Relaxed surfaces of Tl4SrTe3 (I4/mcm)

Miller indices refer to the conventional cell with roughly a = 8.9 Å, c = 13.2 Å. A slab's termination, or an adsorbate's site, needn't be the most stable one. Unless it was free, the lattice is the bulk crystal's, which may come from another functional.

A (001) slab (4 Sr, 12 Te and 16 Tl atoms), relaxed in r2SCAN with the first 10 atoms held:
32
Lattice="9.0349 0 0 0 9.0349 0 0 0 27.5961" pbc="T T F"
Tl 3.196 1.322 13.194
Tl 7.713 3.196 13.194
Tl 1.322 5.839 13.194
Tl 5.839 7.713 13.194
Te 0 0 14.403
Te 4.517 4.517 14.403
Tl 5.839 1.322 15.612
Tl 1.322 3.196 15.612
Tl 7.713 5.839 15.612
Tl 3.196 7.713 15.612
Te 0 0 7.861
Te 4.517 4.517 7.861
Tl 3.034 1.484 8.6
Tl 7.551 3.034 8.6
Tl 1.484 6.001 8.6
Tl 6.001 7.551 8.6
Sr 0 0 11.013
Sr 4.517 4.517 11.013
Te 6.003 1.486 11.307
Te 1.486 3.031 11.307
Te 7.549 6.003 11.307
Te 3.031 7.549 11.307
Sr 0 0 17.555
Sr 4.517 4.517 17.555
Te 2.978 1.54 18.223
Te 7.495 2.978 18.223
Te 1.54 6.057 18.223
Te 6.057 7.495 18.223
Tl 5.702 1.184 20.126
Tl 1.184 3.333 20.126
Tl 7.85 5.702 20.126
Tl 3.333 7.85 20.126

A (110) slab (4 Sr, 12 Te and 16 Tl atoms), relaxed in r2SCAN:
32
Lattice="9.2595 0 0 -0.4439 9.2489 0 0 0 28.1772" pbc="T T F"
Te 8.083 8.481 7.942
Tl 8.567 2.42 8.033
Tl 2.007 8.673 8.033
Tl 8.556 5.705 9.449
Tl 5.288 8.819 9.449
Te 2.167 2.273 9.77
Sr 4.369 4.584 10.772
Te 6.835 2.34 10.885
Te 2.009 6.939 10.885
Sr 0.014 0.015 11.113
Te 6.556 6.879 11.862
Tl 3.837 0.876 12.162
Tl 0.691 3.874 12.162
Te 3.649 3.829 13.91
Tl 6.883 4.162 13.859
Tl 3.828 7.075 13.859
Tl 6.784 0.462 14.319
Te 0.758 0.796 14.267
Tl 0.136 6.799 14.319
Tl 3.717 0.75 16.015
Tl 0.571 3.749 16.015
Te 6.667 6.995 16.315
Sr 4.394 4.61 17.064
Te 6.833 2.285 17.293
Te 1.954 6.934 17.293
Sr 0.039 0.041 17.405
Te 2.241 2.351 18.407
Tl 7.935 5.054 18.728
Tl 4.668 8.168 18.728
Tl 5.101 2.204 20.144
Tl 1.957 5.2 20.144
Te 5.14 5.393 20.235

A (100) slab (6 Sr, 18 Te and 24 Tl atoms), relaxed in r2SCAN with the first 16 atoms held:
48
Lattice="9.0349 0 0 0 13.4052 0 0 0 27.6306" pbc="T T F"
Sr 4.517 0 12.217
Te 4.517 3.351 12.217
Sr 4.517 6.703 12.217
Te 4.517 10.054 12.217
Tl 7.713 2.142 13.539
Tl 1.322 4.56 13.539
Tl 1.322 8.845 13.539
Tl 7.713 11.263 13.539
Te 1.491 0 13.709
Te 7.544 6.703 13.709
Te 6.009 0 15.244
Te 3.026 6.703 15.244
Tl 3.196 2.142 15.413
Tl 5.839 4.56 15.413
Tl 5.839 8.845 15.413
Tl 3.196 11.263 15.413
Te 0 3.351 7.827
Te 0 10.054 7.827
Sr 0.27 0 7.896
Sr 8.765 6.703 7.896
Tl 5.882 2.345 9.08
Tl 3.153 4.357 9.08
Tl 3.153 9.048 9.08
Tl 5.882 11.06 9.08
Te 3.15 0 9.235
Te 5.885 6.703 9.235
Te 7.529 0 10.66
Te 1.506 6.703 10.66
Tl 1.303 2.099 10.928
Tl 7.732 4.604 10.928
Tl 7.732 8.801 10.928
Tl 1.303 11.306 10.928
Sr 0.029 0 16.663
Sr 9.006 6.703 16.663
Te 0 3.351 16.758
Te 0 10.054 16.758
Te 3.034 0 18.12
Tl 5.869 1.973 18.089
Tl 3.166 4.73 18.089
Te 6 6.703 18.12
Tl 3.166 8.675 18.089
Tl 5.869 11.432 18.089
Te 7.767 0 19.704
Tl 1.192 2.11 19.71
Tl 7.843 4.593 19.71
Te 1.268 6.703 19.704
Tl 7.843 8.812 19.71
Tl 1.192 11.296 19.71

A (310) slab (8 Sr, 24 Te and 32 Tl atoms), relaxed in r2SCAN with the first 32 atoms held:
64
Lattice="13.4052 0 0 -6.7026 14.2854 0 0 0 25.1564" pbc="T T F"
Tl 4.56 5.957 10.557
Tl 8.845 5.957 10.557
Te 0 6.172 10.664
Te 0 10.943 10.692
Tl -4.56 10.836 10.906
Tl 4.56 10.836 10.906
Sr 0 0 11.15
Te 3.351 0 11.15
Sr 6.703 0 11.15
Te 10.054 0 11.15
Tl 2.142 3.45 11.393
Tl 11.263 3.45 11.393
Te 6.703 3.342 11.607
Te 6.703 8.114 11.635
Tl -2.142 8.328 11.742
Tl 2.142 8.328 11.742
Tl -2.142 11.672 13.414
Tl 2.142 11.672 13.414
Te 0 2.372 13.549
Te 6.703 11.886 13.521
Tl 4.56 2.264 13.763
Tl 8.845 2.264 13.763
Sr 0 5.714 14.007
Te 3.351 5.714 14.007
Sr 6.703 5.714 14.007
Te 10.054 5.714 14.007
Tl 4.56 9.164 14.25
Tl 8.845 9.164 14.25
Te 0 9.057 14.464
Te 0 13.828 14.492
Tl -4.56 14.042 14.599
Tl 4.56 14.042 14.599
Tl 3.584 5.718 7.171
Tl 9.821 5.718 7.171
Te 6.703 5.457 7.81
Te 6.703 0.406 7.884
Tl 2.085 0.31 7.971
Tl 11.32 0.31 7.971
Te -3.311 8.63 8.258
Te 3.311 8.63 8.258
Sr 6.703 8.697 8.333
Sr 0 8.531 8.536
Tl -2.208 12.296 8.588
Tl 2.208 12.296 8.588
Te 6.703 12.033 8.724
Te 0 2.417 8.942
Tl 4.736 2.63 8.909
Tl 8.67 2.63 8.909
Tl 1.967 3.084 16.248
Tl 11.438 3.084 16.248
Te 6.703 3.297 16.215
Te 6.703 7.967 16.432
Tl -2.208 7.703 16.568
Tl 2.208 7.703 16.568
Sr 0 11.469 16.62
Sr 6.703 11.303 16.823
Te -3.311 11.369 16.899
Te 3.311 11.369 16.899
Tl 4.618 5.404 17.185
Tl 8.788 5.404 17.185
Te 0 0.257 17.347
Te 0 5.308 17.272
Tl -3.584 14.281 17.985
Tl 3.584 14.281 17.985
